Relaxed surfaces of CdMg4S5 (I4/m)

Miller indices refer to the conventional cell with roughly a = 8.2 Å, c = 5.2 Å. A slab's termination, or an adsorbate's site, needn't be the most stable one. Unless it was free, the lattice is the bulk crystal's, which may come from another functional.

A (310) slab (4 Cd, 16 Mg and 20 S atoms), relaxed in r2SCAN+rVV10:
40
Lattice="5.1729 0 0 2.5864 12.9408 0 0 0 22.2953" pbc="T T F"
S 2.586 12.933 7.004
S 5.173 5.177 7.081
S 2.586 7.838 7.089
S 2.586 2.517 7.151
Cd 2.586 5.18 7.224
S 5.173 10.371 7.173
Mg 5.173 2.572 7.333
Mg 5.173 7.795 7.299
Mg 2.586 10.382 7.347
Mg 5.173 12.911 7.324
Cd 5.173 0.006 9.708
Mg 2.586 7.739 9.729
Mg 2.586 2.607 9.765
S 5.173 2.663 9.846
Mg 5.173 5.205 9.756
S 5.173 7.75 9.795
Mg 5.173 10.334 9.781
S 2.586 5.191 9.902
S 2.586 10.286 9.876
S 5.173 12.938 9.87
S 2.586 2.573 12.393
S 5.173 5.101 12.449
S 2.586 7.767 12.425
S 5.173 10.42 12.419
S 5.173 0.014 12.5
Mg 5.173 2.56 12.539
Mg 2.586 5.158 12.53
Mg 2.586 10.371 12.514
Mg 2.586 0.026 12.566
Cd 5.173 7.758 12.587
Mg 5.173 10.324 14.948
Mg 5.173 5.193 14.963
Mg 2.586 7.794 14.971
Mg 2.586 12.91 14.996
Cd 2.586 2.584 15.072
S 2.586 5.247 15.144
S 2.586 10.334 15.123
S 5.173 2.587 15.214
S 5.173 12.867 15.207
S 5.173 7.773 15.292

A (001) slab (4 Cd, 16 Mg and 20 S atoms), relaxed in r2SCAN+rVV10:
40
Lattice="8.1845 0 0 0 8.1845 0 0 0 22.1393" pbc="T T F"
S 5.678 0.846 7.044
S 0.846 2.507 7.044
S 4.092 4.092 6.965
S 7.338 5.678 7.044
S 2.507 7.338 7.044
Cd 0 0 7.147
Mg 3.25 1.642 7.256
Mg 6.542 3.25 7.256
Mg 1.642 4.934 7.256
Mg 4.934 6.542 7.256
Cd 4.092 4.092 9.637
Mg 5.74 0.84 9.684
Mg 0.84 2.445 9.684
Mg 7.345 5.74 9.684
Mg 2.445 7.345 9.684
S 0 0 9.79
S 3.245 1.575 9.781
S 6.609 3.245 9.781
S 1.575 4.939 9.781
S 4.939 6.609 9.781
S 4.092 4.092 12.35
S 5.668 0.847 12.358
S 0.847 2.517 12.358
S 7.338 5.668 12.358
S 2.517 7.338 12.358
Cd 0 0 12.502
Mg 3.253 1.648 12.456
Mg 6.537 3.253 12.456
Mg 1.648 4.932 12.456
Mg 4.932 6.537 12.456
Mg 5.735 0.842 14.884
Mg 0.842 2.45 14.884
Mg 7.342 5.735 14.884
Mg 2.45 7.342 14.884
Cd 4.092 4.092 14.992
S 3.246 1.585 15.096
S 6.599 3.246 15.096
S 1.585 4.938 15.096
S 4.938 6.599 15.096
S 0 0 15.174

A (100) slab (6 Cd, 24 Mg and 30 S atoms), relaxed in r2SCAN+rVV10:
60
Lattice="5.1729 0 0 0 16.3689 0 0 0 26.6567" pbc="T T F"
S 2.586 16.134 6.966
Cd 0 16.164 7.143
S 0 5.624 7.83
S 0 13.739 7.959
Mg 2.586 5.511 8.091
Mg 2.586 13.872 8.063
S 2.586 3.165 8.614
S 2.586 11.385 8.612
Mg 0 3.372 8.871
Mg 0 11.443 8.92
Mg 2.586 0.774 9.379
S 0 0.875 9.542
S 0 9.066 9.573
Mg 2.586 9.16 9.746
Mg 0 6.603 10.195
S 2.586 6.672 10.269
Mg 0 14.722 10.383
S 2.586 14.802 10.417
Cd 2.586 4.036 11.174
Cd 2.586 12.263 11.215
S 0 4.113 11.273
S 0 12.294 11.318
Mg 0 9.763 12.046
Mg 0 1.636 12.131
S 2.586 1.559 12.089
S 2.586 9.771 12.167
S 0 7.314 12.793
Mg 2.586 7.314 12.876
S 0 15.531 12.867
Mg 2.586 15.515 12.915
Mg 0 4.946 13.742
S 2.586 4.93 13.79
Mg 0 13.147 13.781
S 2.586 13.147 13.863
Mg 2.586 2.456 14.526
S 0 10.69 14.49
S 0 2.533 14.568
Mg 2.586 10.698 14.611
S 2.586 8.168 15.339
Cd 0 8.198 15.442
S 2.586 16.348 15.384
Cd 0 0.056 15.483
S 0 5.659 16.24
Mg 2.586 5.739 16.274
S 0 13.789 16.387
Mg 2.586 13.858 16.462
Mg 0 11.301 16.91
S 2.586 3.217 17.115
S 2.586 11.395 17.084
Mg 0 3.318 17.278
Mg 2.586 9.018 17.737
Mg 2.586 0.72 17.786
S 0 0.927 18.042
S 0 9.076 18.045
Mg 0 6.589 18.594
Mg 0 14.95 18.566
S 2.586 6.722 18.698
S 2.586 14.838 18.827
Cd 2.586 4.297 19.514
S 0 4.327 19.69

A (110) slab (3 Cd, 12 Mg and 15 S atoms), relaxed in r2SCAN+rVV10 with the first 14 atoms held:
30
Lattice="5.1729 0 0 2.5864 5.7873 0 0 0 30.5993" pbc="T T F"
Mg 2.586 3.448 11.835
S 5.173 3.398 11.8
S 0 0 12.977
Cd 2.586 0 12.977
Mg 5.173 2.339 14.12
S 2.586 2.389 14.154
Mg 2.586 4.645 15.317
S 5.173 4.61 15.367
Mg 2.586 1.143 16.425
S 5.173 1.177 16.375
S 2.586 3.398 17.588
Mg 5.173 3.448 17.622
Cd 0 0 18.765
S 2.586 0 18.765
S 2.586 0.159 6.993
Cd 5.173 0.133 7.153
S 5.173 2.409 8.282
Mg 2.586 2.241 8.373
Mg 5.173 4.694 9.303
S 2.586 4.59 9.431
S 2.586 1.144 10.588
Mg 5.173 1.179 10.575
Mg 2.586 2.285 19.96
S 5.173 2.422 19.955
S 2.586 4.655 21.3
Mg 5.173 4.568 21.382
S 2.586 1.104 22.248
Mg 5.173 1.273 22.18
Mg 2.586 3.24 23.316
S 5.173 3.293 23.615

A (110) slab (6 Cd, 24 Mg and 30 S atoms), relaxed in r2SCAN+rVV10:
60
Lattice="5.1729 0 0 0 11.5746 0 0 0 31.7418" pbc="T T F"
S 2.586 0.289 6.9
Cd 0 0.271 7.046
S 2.586 8.179 8.063
S 0 2.539 8.196
Mg 2.586 2.371 8.319
Mg 0 8.246 8.365
Mg 2.586 10.46 9.118
S 0 10.482 9.336
S 2.586 4.625 9.426
Mg 0 4.565 9.604
Mg 2.586 6.986 10.31
S 0 6.944 10.424
Mg 0 1.208 10.505
S 2.586 1.15 10.507
Mg 2.586 3.481 11.726
S 2.586 9.188 11.654
Mg 0 9.265 11.748
S 0 3.398 11.795
S 2.586 5.801 12.904
S 0 11.571 12.885
Cd 2.586 11.551 12.912
Cd 0 5.805 12.954
Mg 2.586 8.131 14.041
Mg 0 2.32 14.114
S 2.586 2.38 14.117
S 0 8.183 14.099
Mg 2.586 4.648 15.292
Mg 0 10.433 15.298
S 0 4.619 15.362
S 2.586 10.388 15.356
S 0 1.168 16.38
Mg 0 6.929 16.444
S 2.586 6.974 16.386
Mg 2.586 1.139 16.45
S 2.586 3.408 17.625
Mg 0 3.468 17.628
S 0 9.179 17.643
Mg 2.586 9.231 17.701
Cd 2.586 5.811 18.829
Cd 0 11.557 18.788
S 2.586 11.56 18.838
S 0 5.791 18.856
S 0 2.389 19.947
Mg 2.586 2.306 20.016
Mg 0 8.097 19.994
S 2.586 8.173 20.088
Mg 0 4.579 21.237
S 2.586 4.637 21.235
S 0 10.417 21.318
Mg 2.586 10.376 21.432
Mg 0 1.223 22.138
S 2.586 1.162 22.316
S 0 6.879 22.406
Mg 2.586 6.901 22.623
Mg 2.586 3.416 23.423
Mg 0 9.116 23.376
S 0 3.248 23.546
S 2.586 9.183 23.679
Cd 0 5.517 24.696
S 2.586 5.499 24.842

A (310) slab (6 Cd, 24 Mg and 30 S atoms), relaxed in r2SCAN+rVV10 with the first 20 atoms held:
60
Lattice="5.1729 0 0 2.5864 12.9408 0 0 0 27.4716" pbc="T T F"
S 2.586 2.572 12.366
Mg 5.173 2.564 12.426
S 2.586 7.764 12.442
Cd 5.173 7.764 12.442
Mg 2.586 10.368 12.417
S 5.173 10.428 12.426
Mg 2.586 0.024 12.457
S 5.173 0.016 12.517
S 5.173 5.101 12.458
Mg 2.586 5.161 12.466
Cd 2.586 2.588 15.03
S 5.173 2.588 15.03
Mg 5.173 5.192 15.006
S 2.586 5.252 15.014
Mg 2.586 7.789 15.045
S 2.586 10.337 14.954
Mg 5.173 10.328 15.015
S 5.173 12.865 15.046
S 5.173 7.78 15.105
Mg 2.586 12.925 15.054
S 2.586 12.934 6.994
S 2.586 2.52 7.117
S 5.173 5.178 7.053
S 2.586 7.841 7.057
S 5.173 10.373 7.146
Cd 2.586 5.183 7.188
Mg 5.173 7.797 7.244
Mg 5.173 2.572 7.287
Mg 2.586 10.385 7.309
Mg 5.173 12.913 7.284
Cd 5.173 0.005 9.722
Mg 2.586 2.61 9.74
Mg 2.586 7.736 9.719
S 5.173 7.751 9.739
S 2.586 -0.001 9.826
S 5.173 2.666 9.799
Mg 5.173 5.204 9.751
S 2.586 10.28 9.835
Mg 5.173 10.338 9.774
S 2.586 5.194 9.865
S 5.173 0.073 17.637
S 5.173 5.159 17.607
S 5.173 10.354 17.646
Mg 2.586 0.015 17.697
S 2.586 2.602 17.733
Mg 2.586 5.149 17.72
S 2.586 7.687 17.673
Mg 5.173 7.742 17.732
Mg 5.173 2.616 17.753
Cd 2.586 10.347 17.75
Mg 2.586 2.555 20.228
Mg 2.586 7.78 20.185
Mg 5.173 10.38 20.187
Mg 2.586 12.909 20.163
Cd 5.173 5.17 20.284
S 5.173 12.92 20.326
S 5.173 2.512 20.415
S 2.586 5.175 20.419
S 5.173 7.833 20.355
S 2.586 10.359 20.478

A (001) slab (6 Cd, 24 Mg and 30 S atoms), relaxed in r2SCAN+rVV10 with the first 20 atoms held:
60
Lattice="8.1845 0 0 0 8.1845 0 0 0 27.3122" pbc="T T F"
Cd 0 0 12.363
S 5.663 0.857 12.363
Mg 3.246 1.63 12.363
S 0.857 2.522 12.363
Mg 6.554 3.246 12.363
S 4.092 4.092 12.363
Mg 1.63 4.939 12.363
S 7.327 5.663 12.363
Mg 4.939 6.554 12.363
S 2.522 7.327 12.363
S 0 0 14.949
Mg 5.722 0.846 14.949
S 3.235 1.57 14.949
Mg 0.846 2.462 14.949
S 6.614 3.235 14.949
Cd 4.092 4.092 14.949
S 1.57 4.95 14.949
Mg 7.338 5.722 14.949
S 4.95 6.614 14.949
Mg 2.462 7.338 14.949
S 5.677 0.846 7.016
S 0.846 2.508 7.016
S 4.092 4.092 6.953
S 7.338 5.677 7.016
S 2.508 7.338 7.016
Cd 0 0 7.088
Mg 3.249 1.643 7.216
Mg 6.542 3.249 7.216
Mg 1.643 4.935 7.216
Mg 4.935 6.542 7.216
Cd 4.092 4.092 9.639
S 0 0 9.727
Mg 5.736 0.842 9.677
S 3.244 1.575 9.741
Mg 0.842 2.448 9.677
S 6.61 3.244 9.741
S 1.575 4.94 9.741
Mg 7.342 5.736 9.677
S 4.94 6.61 9.741
Mg 2.448 7.342 9.677
S 5.667 0.848 17.571
Mg 3.25 1.644 17.635
S 0.848 2.518 17.571
Mg 6.54 3.25 17.635
S 4.092 4.092 17.585
Mg 1.644 4.934 17.635
S 7.337 5.667 17.571
Mg 4.934 6.54 17.635
S 2.518 7.337 17.571
Cd 0 0 17.673
Mg 5.735 0.843 20.096
Mg 0.843 2.45 20.096
Mg 7.341 5.735 20.096
Mg 2.45 7.341 20.096
Cd 4.092 4.092 20.224
S 3.246 1.584 20.296
S 6.6 3.246 20.296
S 1.584 4.938 20.296
S 4.938 6.6 20.296
S 0 0 20.359
